Relaxed structures: I-42d AgGaS2(101) on F-43m GaSb(110)

3 cells of AgGaS2(101) on 4 of GaSb(110), with [1-3-1] along [1-1-1]; the film is strained by +3.5% and +0.4% in the plane and −2.0% along its normal. The learned potential PET-MAD placed the film on the substrate, for up to three pairs of terminations. DFT then relaxed up to 6 Å on each side of the interface, with the rest of the substrate held and the rest of the film rigid, and the same atoms of each slab alone.

The interface (30 Ag, 74 Ga, 60 S and 44 Sb atoms), relaxed in r2SCAN+rVV10:
208
Lattice="8.6404 6.1097 0 -8.6404 6.1097 0 0 0 60.48" pbc="T T F"
Sb -2.166 1.736 6.72
Sb 2.155 1.736 6.72
Sb -2.166 7.846 6.72
Sb 2.155 7.846 6.72
Ga -0.007 0.458 7.5
Ga -4.328 6.568 7.5
Ga -0.007 6.568 7.5
Ga 4.313 6.568 7.5
Ga -2.155 3.026 9.058
Ga 2.165 3.026 9.058
Ga -2.155 9.136 9.058
Ga 2.165 9.136 9.058
Sb -4.317 4.568 9.186
Sb 0.003 4.568 9.186
Sb 4.323 4.568 9.186
Sb 0.003 10.677 9.186
Ga 0.003 0.015 11.329
Sb -2.157 1.552 11.293
Sb 2.163 1.552 11.293
Ga -4.317 6.124 11.329
Ga 0.003 6.124 11.329
Ga 4.323 6.124 11.329
Sb -2.157 7.662 11.293
Sb 2.163 7.662 11.293
Ga -2.16 3.055 13.474
Ga 2.16 3.055 13.474
Sb -4.32 4.582 13.474
Sb 0 4.582 13.474
Sb 4.32 4.582 13.474
Ga -2.16 9.165 13.474
Ga 2.16 9.165 13.474
Sb 0 10.692 13.474
Ga 0 0 15.634
Sb -2.16 1.527 15.634
Sb 2.16 1.527 15.634
Ga -4.32 6.11 15.634
Ga 0 6.11 15.634
Ga 4.32 6.11 15.634
Sb -2.16 7.637 15.634
Sb 2.16 7.637 15.634
Ga -2.16 3.055 17.794
Ga 2.16 3.055 17.794
Sb -4.32 4.582 17.794
Sb 0 4.582 17.794
Sb 4.32 4.582 17.794
Ga -2.16 9.165 17.794
Ga 2.16 9.165 17.794
Sb 0 10.692 17.794
Ga 0 0 19.955
Sb -2.16 1.527 19.955
Sb 2.16 1.527 19.955
Ga -4.32 6.11 19.955
Ga 0 6.11 19.955
Ga 4.32 6.11 19.955
Sb -2.16 7.637 19.955
Sb 2.16 7.637 19.955
Ga -2.16 3.055 22.115
Ga 2.16 3.055 22.115
Sb -4.32 4.582 22.115
Sb 0 4.582 22.115
Sb 4.32 4.582 22.115
Ga -2.16 9.165 22.115
Ga 2.16 9.165 22.115
Sb 0 10.692 22.115
Sb -2.135 1.516 24.245
Sb 2.173 7.601 24.244
Ga -4.334 6.091 24.304
Ga -0.015 6.137 24.254
Ga 4.351 6.109 24.274
Sb -6.49 7.626 24.255
Sb -2.179 7.638 24.276
Ga 0.008 12.165 24.319
Ga -2.152 3.114 26.326
Ga 2.105 3.185 26.283
Sb 4.346 4.591 26.45
Sb -0.041 4.67 26.435
Sb -4.373 4.532 26.462
Ga 2.23 9.002 26.46
Ga -2.23 9.079 26.495
Sb 0.037 10.509 26.465
Ga 0.181 0.344 28.059
Sb -2.007 1.641 28.472
Sb 2.222 1.885 28.547
Ga -4.522 6.153 28.55
Ga 0.021 6.203 28.631
Ga 4.599 6.157 28.586
Sb 2.276 7.544 28.681
Sb -2.288 7.58 28.682
Ag -4.194 8.915 30.334
Ag -1.531 3.313 30.419
Ag 1.605 9.476 30.417
S -5.705 5.47 30.564
S 4.979 5.256 30.764
S -0.367 5.403 30.817
Ag 0.799 1.306 30.901
Ag 3.605 7.47 31.227
Ag -1.959 7.431 31.435
S -0.42 9.411 31.981
S -3.43 3.142 32.142
S 2.377 3.107 32.117
Ga 6.629 4.98 32.351
Ga 1.024 4.904 32.545
Ga -4.75 4.967 32.543
S -0.734 0.733 32.88
S -3.574 6.829 33.219
S 2.115 6.833 33.173
Ga -1.906 2.554 33.724
Ga 0.946 8.752 33.73
Ga -4.783 8.718 33.762
S -0.453 4.263 34.203
S 5.35 4.318 34.163
S 2.395 10.48 34.196
Ag -7.741 6.354 34.814
Ag -1.796 6.246 34.947
Ag 3.909 6.271 34.894
S 2.619 2.051 35.58
S -0.261 8.161 35.58
S 5.499 8.161 35.58
Ag -4.706 3.954 36.233
Ag 1.055 3.954 36.233
Ag -1.826 10.063 36.233
S -3.344 5.97 36.976
S 2.416 5.97 36.976
S 8.176 5.97 36.976
Ga -1.886 1.608 37.434
Ga -4.766 7.718 37.434
Ga 0.994 7.718 37.434
S -0.709 3.497 38.03
S -3.589 9.606 38.03
S 2.171 9.606 38.03
Ga -1.882 5.382 38.637
Ga 3.878 5.382 38.637
Ga 0.998 11.492 38.637
S -6.226 7.134 39.096
S -0.466 7.134 39.096
S 5.294 7.134 39.096
Ag 1.044 3.042 39.832
Ag -1.836 9.152 39.832
Ag 3.924 9.152 39.832
S -3.142 4.937 40.489
S 2.619 4.937 40.489
S -0.261 11.047 40.489
Ag -4.706 6.84 41.142
Ag 1.055 6.84 41.142
Ag 6.815 6.839 41.142
S -0.464 2.746 41.885
S -3.344 8.856 41.885
S 2.416 8.856 41.885
Ga -1.886 4.494 42.343
Ga 3.874 4.494 42.343
Ga 0.994 10.604 42.343
S -6.47 6.382 42.94
S -0.709 6.382 42.94
S 5.051 6.382 42.94
Ga 0.998 2.158 43.546
Ga -1.882 8.268 43.546
Ga 3.878 8.268 43.546
S -3.346 3.91 44.005
S 2.414 3.91 44.005
S -0.466 10.02 44.005
Ag -4.716 5.928 44.741
Ag 1.044 5.928 44.741
Ag 6.805 5.928 44.741
S -0.261 1.713 45.398
S -3.142 7.823 45.398
S 2.619 7.823 45.398
Ag -1.826 3.616 46.051
Ag 3.935 3.616 46.051
Ag 1.055 9.725 46.051
S -6.224 5.632 46.795
S -0.464 5.632 46.795
S 5.296 5.632 46.795
Ga 0.994 1.27 47.252
Ga -1.886 7.38 47.252
Ga 3.874 7.38 47.252
S -3.59 3.159 47.849
S 2.171 3.159 47.849
S -0.709 9.268 47.849
Ga -4.762 5.044 48.456
Ga 0.998 5.044 48.456
Ga 6.758 5.044 48.456
S -0.466 0.686 48.915
S -3.346 6.796 48.915
S 2.414 6.796 48.915
Ag -1.839 2.698 49.675
Ag -4.719 8.807 49.675
Ag 1.042 8.807 49.675
S -5.992 4.56 50.31
S -0.232 4.56 50.31
S 5.528 4.56 50.31
Ag -7.726 6.293 51.024
Ag -1.965 6.293 51.024
Ag 3.795 6.293 51.024
S 2.319 2.243 51.643
S -0.561 8.352 51.643
S 5.199 8.352 51.643
Ga -4.782 4.099 52.219
Ga 0.978 4.099 52.219
Ga -1.902 10.208 52.219
Ga -1.541 1.804 52.735
Ga -4.421 7.913 52.735
Ga 1.34 7.913 52.735
S -3.551 5.871 52.972
S 2.209 5.871 52.972
S 7.969 5.871 52.972
S -0.51 3.434 53.769
S -3.39 9.544 53.769
S 2.37 9.544 53.769

The strained slab of I-42d AgGaS2(101) alone (30 Ag, 30 Ga and 60 S atoms), relaxed in r2SCAN+rVV10:
120
Lattice="8.6404 6.1097 0 -8.6404 6.1097 0 0 0 38.4" pbc="T T F"
S -5.697 5.513 7.538
S 0.063 5.512 7.537
S 5.824 5.512 7.537
Ag -1.798 4.14 7.935
Ag 3.963 4.141 7.935
Ag 1.083 10.251 7.935
Ag -7.374 6.887 8.778
Ag -1.615 6.886 8.778
Ag 4.146 6.887 8.778
S -3.471 3.096 9.224
S 2.289 3.096 9.224
S -0.591 9.206 9.224
Ga -4.873 4.952 9.534
Ga 0.887 4.952 9.534
Ga 6.647 4.952 9.534
S -0.747 0.69 10.217
S -3.626 6.8 10.218
S 2.134 6.8 10.218
Ga -1.905 2.579 10.844
Ga -4.785 8.689 10.844
Ga 0.975 8.689 10.844
S -0.466 4.303 11.297
S 5.294 4.303 11.297
S 2.414 10.413 11.298
Ag -7.636 6.299 11.997
Ag -1.875 6.299 11.998
Ag 3.885 6.299 11.998
S 2.616 2.051 12.687
S -0.264 8.161 12.687
S 5.496 8.161 12.687
Ag -4.708 3.954 13.34
Ag 1.052 3.954 13.34
Ag -1.828 10.063 13.34
S -3.347 5.97 14.083
S 2.413 5.97 14.083
S 8.174 5.97 14.083
Ga -1.889 1.608 14.541
Ga -4.769 7.718 14.541
Ga 0.991 7.718 14.541
S -0.712 3.497 15.137
S -3.592 9.606 15.137
S 2.168 9.606 15.137
Ga -1.885 5.382 15.744
Ga 3.875 5.382 15.744
Ga 0.995 11.492 15.744
S -6.229 7.134 16.203
S -0.468 7.134 16.203
S 5.292 7.134 16.203
Ag 1.042 3.042 16.939
Ag -1.838 9.152 16.939
Ag 3.922 9.152 16.939
S -3.144 4.937 17.596
S 2.616 4.937 17.596
S -0.264 11.047 17.596
Ag -4.708 6.84 18.249
Ag 1.052 6.84 18.249
Ag 6.812 6.84 18.249
S -0.467 2.746 18.992
S -3.347 8.856 18.992
S 2.413 8.856 18.992
Ga -1.889 4.494 19.45
Ga 3.871 4.494 19.45
Ga 0.991 10.604 19.45
S -6.472 6.383 20.047
S -0.712 6.383 20.047
S 5.048 6.383 20.047
Ga 0.995 2.158 20.653
Ga -1.885 8.268 20.653
Ga 3.875 8.268 20.653
S -3.349 3.91 21.113
S 2.412 3.91 21.113
S -0.468 10.02 21.113
Ag -4.718 5.928 21.848
Ag 1.042 5.928 21.848
Ag 6.802 5.928 21.848
S -0.264 1.713 22.506
S -3.144 7.823 22.506
S 2.616 7.823 22.506
Ag -1.828 3.616 23.159
Ag 3.932 3.616 23.159
Ag 1.052 9.726 23.159
S -6.227 5.632 23.902
S -0.467 5.632 23.902
S 5.294 5.632 23.902
Ga 0.991 1.27 24.36
Ga -1.889 7.38 24.36
Ga 3.871 7.38 24.36
S -3.592 3.159 24.956
S 2.168 3.159 24.956
S -0.712 9.268 24.956
Ga -4.765 5.044 25.563
Ga 0.995 5.044 25.563
Ga 6.755 5.044 25.563
S -0.468 0.686 26.022
S -3.349 6.796 26.022
S 2.412 6.796 26.022
Ag -1.841 2.698 26.782
Ag -4.721 8.807 26.782
Ag 1.039 8.807 26.782
S -5.995 4.56 27.417
S -0.235 4.56 27.417
S 5.526 4.56 27.417
Ag -7.728 6.293 28.131
Ag -1.968 6.293 28.131
Ag 3.792 6.293 28.131
S 2.316 2.243 28.75
S -0.564 8.353 28.75
S 5.197 8.353 28.75
Ga -4.785 4.099 29.326
Ga 0.975 4.099 29.326
Ga -1.905 10.208 29.326
Ga -1.543 1.804 29.842
Ga -4.423 7.913 29.842
Ga 1.337 7.913 29.842
S -3.554 5.871 30.079
S 2.206 5.871 30.079
S 7.967 5.871 30.079
S -0.512 3.434 30.876
S -3.392 9.544 30.876
S 2.368 9.544 30.876

The interface (30 Ag, 74 Ga, 60 S and 44 Sb atoms), relaxed in r2SCAN+rVV10:
208
Lattice="8.6404 6.1097 0 -8.6404 6.1097 0 0 0 60.48" pbc="T T F"
Sb -2.166 1.736 6.732
Sb 2.155 1.736 6.732
Sb -2.166 7.846 6.732
Sb 2.155 7.846 6.732
Ga -0.007 0.458 7.511
Ga -4.328 6.568 7.511
Ga -0.007 6.568 7.511
Ga 4.313 6.568 7.511
Ga -2.155 3.026 9.069
Ga 2.165 3.026 9.069
Ga -2.155 9.136 9.069
Ga 2.165 9.136 9.069
Sb -4.317 4.568 9.197
Sb 0.003 4.568 9.197
Sb 4.323 4.568 9.197
Sb 0.003 10.677 9.197
Ga 0.003 0.015 11.34
Sb -2.157 1.552 11.304
Sb 2.163 1.552 11.304
Ga -4.317 6.124 11.34
Ga 0.003 6.124 11.34
Ga 4.323 6.124 11.34
Sb -2.157 7.662 11.304
Sb 2.163 7.662 11.304
Ga -2.16 3.055 13.486
Ga 2.16 3.055 13.486
Sb -4.32 4.582 13.486
Sb 0 4.582 13.486
Sb 4.32 4.582 13.486
Ga -2.16 9.165 13.486
Ga 2.16 9.165 13.486
Sb 0 10.692 13.486
Ga 0 0 15.646
Sb -2.16 1.527 15.646
Sb 2.16 1.527 15.646
Ga -4.32 6.11 15.646
Ga 0 6.11 15.646
Ga 4.32 6.11 15.646
Sb -2.16 7.637 15.646
Sb 2.16 7.637 15.646
Ga -2.16 3.055 17.806
Ga 2.16 3.055 17.806
Sb -4.32 4.582 17.806
Sb 0 4.582 17.806
Sb 4.32 4.582 17.806
Ga -2.16 9.165 17.806
Ga 2.16 9.165 17.806
Sb 0 10.692 17.806
Ga 0 0 19.966
Sb -2.16 1.527 19.966
Sb 2.16 1.527 19.966
Ga -4.32 6.11 19.966
Ga 0 6.11 19.966
Ga 4.32 6.11 19.966
Sb -2.16 7.637 19.966
Sb 2.16 7.637 19.966
Ga -2.16 3.055 22.126
Ga 2.16 3.055 22.126
Sb -4.32 4.582 22.126
Sb 0 4.582 22.126
Sb 4.32 4.582 22.126
Ga -2.16 9.165 22.126
Ga 2.16 9.165 22.126
Sb 0 10.692 22.126
Ga 0.01 6.157 24.248
Sb -6.46 7.565 24.221
Ga 4.308 6.12 24.254
Sb -2.157 7.641 24.306
Sb 6.465 7.627 24.256
Sb 2.183 7.678 24.3
Ga -0.002 12.211 24.295
Ga -4.288 6.041 24.399
Ga 2.122 3.111 26.227
Sb -0.07 4.526 26.322
Sb 4.343 4.497 26.328
Ga -2.232 3.013 26.42
Ga -2.047 9.223 26.434
Sb 0.134 10.696 26.464
Ga 2.225 9.008 26.604
Sb -4.317 4.637 26.727
Ga 0.038 6.078 28.407
Sb 2.075 1.749 28.461
Ga 4.154 5.955 28.469
Sb 6.368 7.434 28.462
Ga -8.559 6.099 28.676
Ga -4.244 6.604 28.749
Sb -1.883 7.851 28.699
Sb 2.193 7.604 28.851
S 4.444 4.429 30.296
S -1.25 4.622 30.279
S 0.912 10.667 30.318
Ga -2.571 2.709 30.66
Ga 2.747 2.863 30.734
Ga -0.511 8.807 30.88
S -4.684 6.876 31.226
Ga -5.974 5.057 31.826
S 6.974 7.006 31.777
S 0.89 7.192 31.753
S -4.394 3.367 32.036
Ga -0.078 5.192 32.116
Ga 5.658 5.209 32.125
S 1.453 3.455 32.495
S -1.766 9.446 32.654
Ag -2.982 7.233 33.125
Ag 2.993 7.639 33.195
Ag 0.213 1.447 33.396
S -7.057 5.478 33.812
S -1.43 5.384 33.939
S 4.303 5.6 33.914
Ag -3.212 3.481 34.327
Ag -0.035 9.755 34.525
Ag 2.892 3.627 34.642
S -4.417 7.705 35.228
S -1.585 1.666 35.271
S 1.329 7.741 35.25
Ga -5.882 6.017 35.717
Ga -0.122 6.017 35.717
Ga 5.638 6.017 35.717
S -4.706 4.129 36.314
S 1.055 4.129 36.314
S -1.825 10.239 36.314
Ga -0.118 2.244 36.921
Ga -2.998 8.353 36.921
Ga 2.762 8.353 36.921
S -7.342 6.601 37.38
S -1.582 6.601 37.38
S 4.178 6.601 37.38
Ag -2.952 4.583 38.116
Ag 2.808 4.583 38.116
Ag -0.072 10.693 38.116
S -1.377 2.688 38.773
S -4.258 8.798 38.773
S 1.503 8.798 38.773
Ag -5.822 6.896 39.426
Ag -0.061 6.896 39.426
Ag 5.699 6.896 39.426
S -4.46 4.879 40.169
S 1.3 4.879 40.169
S -1.58 10.989 40.169
Ga -0.122 3.132 40.627
Ga -3.002 9.241 40.627
Ga 2.758 9.241 40.627
S 1.055 1.243 41.224
S -1.825 7.353 41.224
S 3.935 7.353 41.224
Ga -2.998 5.468 41.83
Ga 2.762 5.468 41.83
Ga -0.118 11.577 41.83
S -1.582 3.715 42.289
S 4.178 3.715 42.289
S 1.298 9.825 42.289
Ag -5.832 7.807 43.025
Ag -0.072 7.807 43.025
Ag 5.689 7.807 43.025
S -4.258 5.912 43.682
S 1.503 5.912 43.682
S 7.263 5.912 43.682
Ag -0.061 4.01 44.335
Ag -2.942 10.12 44.335
Ag 2.819 10.12 44.335
S 1.3 1.993 45.079
S -1.58 8.103 45.079
S 4.18 8.103 45.079
Ga -0.122 0.246 45.536
Ga -3.002 6.355 45.536
Ga 2.758 6.356 45.536
S -1.825 4.467 46.133
S 3.935 4.467 46.133
S 1.055 10.577 46.133
Ga -2.998 2.582 46.74
Ga 2.762 2.582 46.74
Ga -0.118 8.691 46.74
S -4.462 6.939 47.199
S 1.298 6.939 47.199
S 7.059 6.939 47.199
Ag -5.832 4.921 47.935
Ag -0.072 4.921 47.935
Ag 5.689 4.921 47.935
S -4.258 3.026 48.592
S 1.503 3.026 48.592
S -1.377 9.136 48.592
Ag -0.098 1.164 49.271
Ag -2.978 7.274 49.271
Ag 2.783 7.274 49.271
S -7.34 5.283 49.981
S -1.58 5.283 49.981
S 4.181 5.283 49.981
Ga -3.014 3.553 50.43
Ga 2.746 3.553 50.43
Ga -0.134 9.662 50.43
S -1.856 1.662 51.051
S -4.736 7.772 51.051
S 1.024 7.772 51.051
Ga -5.98 5.929 51.746
Ga -0.22 5.929 51.746
Ga 5.54 5.929 51.746
S -4.592 4.062 52.048
S 1.168 4.062 52.048
S -1.712 10.171 52.048
Ag 0.171 1.728 52.485
Ag -2.709 7.838 52.485
Ag 3.051 7.838 52.485
Ag -2.881 5.084 53.304
Ag 2.879 5.084 53.304
Ag -0.001 11.193 53.304
S -6.808 6.471 53.752
S -1.048 6.471 53.752
S 4.713 6.471 53.752

The strained slab of I-42d AgGaS2(101) alone (30 Ag, 30 Ga and 60 S atoms), relaxed in r2SCAN+rVV10:
120
Lattice="8.6404 6.1097 0 -8.6404 6.1097 0 0 0 38.4" pbc="T T F"
S -1.606 4.389 7.529
S 4.155 4.389 7.529
S 1.275 10.499 7.528
S -4.654 6.826 8.313
S 1.107 6.826 8.313
S 6.867 6.826 8.313
Ga -2.643 2.759 8.556
Ga 3.118 2.759 8.556
Ga 0.237 8.868 8.556
Ga -5.879 5.055 9.076
Ga -0.119 5.055 9.076
Ga 5.641 5.055 9.077
S 1.224 3.203 9.656
S -1.656 9.313 9.656
S 4.105 9.313 9.656
Ag -0.182 1.138 10.249
Ag -3.062 7.248 10.249
Ag 2.698 7.248 10.249
S -7.093 5.521 10.983
S -1.333 5.521 10.983
S 4.427 5.521 10.983
Ag -2.922 3.642 11.62
Ag 2.839 3.643 11.62
Ag -0.042 9.752 11.62
S -1.554 1.627 12.369
S -4.435 7.736 12.369
S 1.326 7.736 12.369
Ga -5.865 6.008 12.838
Ga -0.105 6.008 12.838
Ga 5.655 6.008 12.838
S -4.688 4.119 13.434
S 1.072 4.119 13.434
S -1.808 10.229 13.434
Ga -0.101 2.234 14.041
Ga -2.981 8.344 14.041
Ga 2.779 8.344 14.041
S -7.325 6.591 14.5
S -1.565 6.591 14.5
S 4.196 6.591 14.5
Ag -2.935 4.573 15.236
Ag 2.826 4.573 15.236
Ag -0.055 10.683 15.236
S -1.36 2.679 15.893
S -4.24 8.788 15.893
S 1.52 8.788 15.893
Ag -5.805 6.886 16.546
Ag -0.044 6.886 16.546
Ag 5.716 6.886 16.546
S -4.443 4.87 17.289
S 1.317 4.87 17.289
S -1.563 10.979 17.289
Ga -0.105 3.122 17.747
Ga -2.985 9.232 17.747
Ga 2.775 9.232 17.747
S 1.072 1.233 18.344
S -1.808 7.343 18.344
S 3.952 7.343 18.344
Ga -2.981 5.458 18.95
Ga 2.779 5.458 18.95
Ga -0.101 11.568 18.95
S -1.565 3.705 19.409
S 4.196 3.705 19.409
S 1.315 9.815 19.409
Ag -5.815 7.797 20.145
Ag -0.054 7.797 20.145
Ag 5.706 7.797 20.145
S -4.24 5.902 20.802
S 1.52 5.902 20.802
S 7.28 5.902 20.802
Ag -0.044 4 21.455
Ag -2.924 10.11 21.455
Ag 2.836 10.11 21.455
S 1.317 1.984 22.199
S -1.563 8.093 22.199
S 4.197 8.093 22.199
Ga -0.105 0.236 22.656
Ga -2.985 6.346 22.656
Ga 2.775 6.346 22.656
S -1.808 4.457 23.253
S 3.952 4.457 23.253
S 1.072 10.567 23.253
Ga -2.981 2.572 23.86
Ga 2.779 2.572 23.86
Ga -0.101 8.682 23.86
S -4.445 6.929 24.319
S 1.315 6.929 24.319
S 7.076 6.929 24.319
Ag -5.815 4.911 25.055
Ag -0.054 4.911 25.055
Ag 5.706 4.911 25.055
S -4.24 3.017 25.712
S 1.52 3.017 25.712
S -1.36 9.126 25.712
Ag -0.08 1.155 26.391
Ag -2.961 7.264 26.391
Ag 2.8 7.264 26.391
S -7.323 5.273 27.101
S -1.563 5.273 27.101
S 4.198 5.273 27.101
Ga -2.997 3.543 27.55
Ga 2.763 3.543 27.55
Ga -0.117 9.653 27.55
S -1.839 1.652 28.171
S -4.719 7.762 28.171
S 1.041 7.762 28.171
Ga -5.963 5.92 28.866
Ga -0.203 5.92 28.866
Ga 5.558 5.92 28.866
S -4.575 4.052 29.168
S 1.185 4.052 29.168
S -1.695 10.162 29.168
Ag 0.188 1.719 29.605
Ag -2.692 7.829 29.605
Ag 3.068 7.828 29.605
Ag -2.864 5.074 30.424
Ag 2.896 5.074 30.424
Ag 0.016 11.184 30.424
S -6.791 6.462 30.872
S -1.031 6.462 30.872
S 4.73 6.462 30.872
